Relaxed surfaces of Sr2CuP2O8 (C2/m)

Miller indices refer to the conventional cell with roughly a = 11.7 Å, b = 5.1 Å, c = 6.7 Å, beta = 106.4°. A slab's termination, or an adsorbate's site, needn't be the most stable one. Unless it was free, the lattice is the bulk crystal's, which may come from another functional.

A (310) slab with H added as an adsorbate (4 Cu, 1 H, 32 O, 8 P and 8 Sr atoms, net moment 0.8 μB), relaxed in r2SCAN with the first 26 atoms held:
53
Lattice="6.5769 0 0 -1.6398 9.416 0 0 0 26.4697" pbc="T T F"
O 1.985 6.423 6.436
O -0.106 8.003 6.494
O 4.944 0.281 6.679
O 0.025 2.244 7.043
P 0.822 7.008 7.197
Sr 4.074 7.35 7.471
Sr 2.41 0.696 7.618
Cu 0.022 4.016 7.61
P 5.615 1.199 7.685
O -0.177 5.856 7.685
O 4.545 1.912 8.501
O 1.37 7.739 8.474
O -0.043 0.284 8.579
O 1.995 2.316 9.471
O 0.015 3.93 9.511
O 3.454 5.583 9.57
O 4.94 7.537 10.036
P 0.922 2.948 10.332
Sr 0.787 6.258 10.439
Cu 6.541 0.003 10.491
Sr 4.137 3.216 10.524
P 4.026 6.452 10.695
O -0.049 1.887 10.934
O 1.519 3.772 11.475
O 2.921 7.07 11.528
O 4.97 5.553 11.557
O 4.929 9.173 12.418
O 3.433 1.526 12.512
O 0.374 7.614 12.489
O 5.029 3.406 13.052
P -0.738 8.263 13.287
Sr 0.814 2.111 13.465
Cu 4.993 5.29 13.474
Sr 2.51 8.551 13.453
P 4.082 2.316 13.663
O 4.897 7.195 13.945
O -0.156 9.106 14.432
O 4.978 1.345 14.46
O 3 2.975 14.511
O 5.094 5.07 15.404
O 0.465 3.389 15.556
O 1.944 7.22 15.656
P -0.588 4.162 16.342
Sr 2.658 4.464 16.378
Sr -0.677 7.351 16.36
Cu 5.08 1.382 16.588
O 3.649 8.896 16.616
P 2.723 7.702 16.874
O 4.971 3.226 17.053
O 0.144 5.134 17.274
O 3.528 6.599 17.522
O 1.501 8.188 17.847
H 1.793 8.413 18.736

A (310) slab with H added as an adsorbate (4 Cu, 1 H, 32 O, 8 P and 8 Sr atoms, net moment 1 μB), relaxed in r2SCAN with the first 26 atoms held:
53
Lattice="6.5769 0 0 -1.6398 9.416 0 0 0 26.4697" pbc="T T F"
O 1.985 6.423 6.436
O -0.106 8.003 6.494
O 4.944 0.281 6.679
O 0.025 2.244 7.043
P 0.822 7.008 7.197
Sr 4.074 7.35 7.471
Sr 2.41 0.696 7.618
Cu 0.022 4.016 7.61
P 5.615 1.199 7.685
O -0.177 5.856 7.685
O 4.545 1.912 8.501
O 1.37 7.739 8.474
O -0.043 0.284 8.579
O 1.995 2.316 9.471
O 0.015 3.93 9.511
O 3.454 5.583 9.57
O 4.94 7.537 10.036
P 0.922 2.948 10.332
Sr 0.787 6.258 10.439
Cu 6.541 0.003 10.491
Sr 4.137 3.216 10.524
P 4.026 6.452 10.695
O -0.049 1.887 10.934
O 1.519 3.772 11.475
O 2.921 7.07 11.528
O 4.97 5.553 11.557
O 4.914 9.181 12.406
O 3.488 1.526 12.487
O 0.357 7.633 12.471
O 5.068 3.423 13.089
P -0.759 8.266 13.268
Sr 0.848 2.114 13.454
Cu 5.015 5.304 13.501
Sr 2.477 8.46 13.525
P 4.141 2.29 13.647
O 4.865 7.199 13.914
O 5.065 1.332 14.427
O -0.209 9.107 14.435
O 3.049 2.897 14.526
O 1.995 6.653 15.334
O 0.532 3.401 15.607
O 5.216 5.13 15.555
Sr -1.293 7.677 16.345
O 2.838 8.788 16.325
P -0.583 4.064 16.372
Sr 2.749 4.397 16.357
Cu 4.726 1.244 16.512
P 2.201 7.397 16.678
O 4.975 3.093 16.988
O 0.86 7.47 17.418
H 0.358 5.794 17.545
O 3.269 6.614 17.464
O 0.129 4.824 17.596

A (310) slab (4 Cu, 32 O, 8 P and 8 Sr atoms), relaxed in r2SCAN with the first 26 atoms held:
52
Lattice="6.5769 0 0 -1.6398 9.416 0 0 0 26.4697" pbc="T T F"
O 1.985 6.423 6.436
O -0.106 8.003 6.494
O 4.944 0.281 6.679
O 0.025 2.244 7.043
P 0.822 7.008 7.197
Sr 4.074 7.35 7.471
Sr 2.41 0.696 7.618
Cu 0.022 4.016 7.61
P 5.615 1.199 7.685
O -0.177 5.856 7.685
O 4.545 1.912 8.501
O 1.37 7.739 8.474
O -0.043 0.284 8.579
O 1.995 2.316 9.471
O 0.015 3.93 9.511
O 3.454 5.583 9.57
O 4.94 7.537 10.036
P 0.922 2.948 10.332
Sr 0.787 6.258 10.439
Cu 6.541 0.003 10.491
Sr 4.137 3.216 10.524
P 4.026 6.452 10.695
O -0.049 1.887 10.934
O 1.519 3.772 11.475
O 2.921 7.07 11.528
O 4.97 5.553 11.557
O 0.379 7.651 12.445
O 4.906 9.167 12.417
O 3.424 1.53 12.499
O 4.99 3.416 13.039
P -0.726 8.269 13.279
Sr 0.802 2.088 13.449
Cu 4.978 5.301 13.481
Sr 2.514 8.463 13.534
P 4.019 2.356 13.641
O 4.939 7.183 13.94
O -0.153 9.139 14.402
O 4.925 1.376 14.464
O 2.944 2.989 14.499
O 4.987 5.02 15.394
O 0.397 3.39 15.477
O 1.93 6.982 15.501
P -0.673 4.105 16.289
O 3.478 8.865 16.291
Cu 4.919 1.29 16.365
Sr 2.533 4.608 16.353
Sr -0.774 7.369 16.503
P 2.48 7.712 16.778
O 4.913 3.063 16.931
O -0.004 5.025 17.295
O 3.411 6.717 17.479
O 1.317 8.293 17.542

A (310) slab with S added as an adsorbate (4 Cu, 32 O, 8 P, 1 S and 8 Sr atoms), relaxed in r2SCAN with the first 26 atoms held:
53
Lattice="6.5769 0 0 -1.6398 9.416 0 0 0 26.4697" pbc="T T F"
O 1.985 6.423 6.436
O -0.106 8.003 6.494
O 4.944 0.281 6.679
O 0.025 2.244 7.043
P 0.822 7.008 7.197
Sr 4.074 7.35 7.471
Sr 2.41 0.696 7.618
Cu 0.022 4.016 7.61
P 5.615 1.199 7.685
O -0.177 5.856 7.685
O 4.545 1.912 8.501
O 1.37 7.739 8.474
O -0.043 0.284 8.579
O 1.995 2.316 9.471
O 0.015 3.93 9.511
O 3.454 5.583 9.57
O 4.94 7.537 10.036
P 0.922 2.948 10.332
Sr 0.787 6.258 10.439
Cu 6.541 0.003 10.491
Sr 4.137 3.216 10.524
P 4.026 6.452 10.695
O -0.049 1.887 10.934
O 1.519 3.772 11.475
O 2.921 7.07 11.528
O 4.97 5.553 11.557
O 0.382 7.655 12.438
O 4.911 9.173 12.424
O 3.432 1.505 12.513
O 4.974 3.418 13.022
P -0.725 8.263 13.274
Sr 0.768 2.099 13.484
Cu 4.967 5.286 13.475
Sr 2.511 8.523 13.491
P 4.022 2.35 13.651
O 4.934 7.172 13.919
O -0.145 9.105 14.418
O 4.935 1.423 14.498
O 2.922 2.998 14.474
O 4.984 5.024 15.387
O 0.36 3.351 15.547
O 1.751 6.886 15.603
O 3.441 8.731 16.044
P 5.854 4.091 16.328
Cu 4.671 1.229 16.444
Sr -0.787 7.296 16.397
Sr 2.514 4.404 16.452
P 2.572 7.616 16.67
O 4.814 3.121 16.965
O -0.042 5.031 17.317
O 3.436 6.66 17.453
O 1.446 8.368 17.554
S 3.503 0.534 18.19

A (310) slab with S added as an adsorbate (4 Cu, 32 O, 8 P, 1 S and 8 Sr atoms), relaxed in r2SCAN with the first 26 atoms held:
53
Lattice="6.5769 0 0 -1.6398 9.416 0 0 0 26.4697" pbc="T T F"
O 1.985 6.423 6.436
O -0.106 8.003 6.494
O 4.944 0.281 6.679
O 0.025 2.244 7.043
P 0.822 7.008 7.197
Sr 4.074 7.35 7.471
Sr 2.41 0.696 7.618
Cu 0.022 4.016 7.61
P 5.615 1.199 7.685
O -0.177 5.856 7.685
O 4.545 1.912 8.501
O 1.37 7.739 8.474
O -0.043 0.284 8.579
O 1.995 2.316 9.471
O 0.015 3.93 9.511
O 3.454 5.583 9.57
O 4.94 7.537 10.036
P 0.922 2.948 10.332
Sr 0.787 6.258 10.439
Cu 6.541 0.003 10.491
Sr 4.137 3.216 10.524
P 4.026 6.452 10.695
O -0.049 1.887 10.934
O 1.519 3.772 11.475
O 2.921 7.07 11.528
O 4.97 5.553 11.557
O 0.365 7.649 12.446
O 4.912 9.194 12.416
O 3.463 1.526 12.51
O 5.033 3.407 13.069
P -0.737 8.279 13.277
Sr 0.814 2.11 13.46
Cu 4.994 5.317 13.481
Sr 2.497 8.498 13.486
P 4.05 2.349 13.664
O 4.904 7.213 13.924
O -0.147 9.134 14.405
O 4.897 1.37 14.535
O 2.956 3.017 14.475
O 5.076 5.107 15.381
O 0.411 3.375 15.507
O 2.083 7.061 15.527
P -0.604 4.195 16.297
Cu 5.165 1.451 16.45
Sr 2.622 4.455 16.425
Sr -0.695 7.395 16.523
O 3.606 8.778 16.597
P 2.489 7.537 16.935
O 4.936 3.262 16.996
O 0.153 5.122 17.236
O 3.408 6.526 17.584
O 1.346 8.13 17.685
S 5.886 0.176 18.034
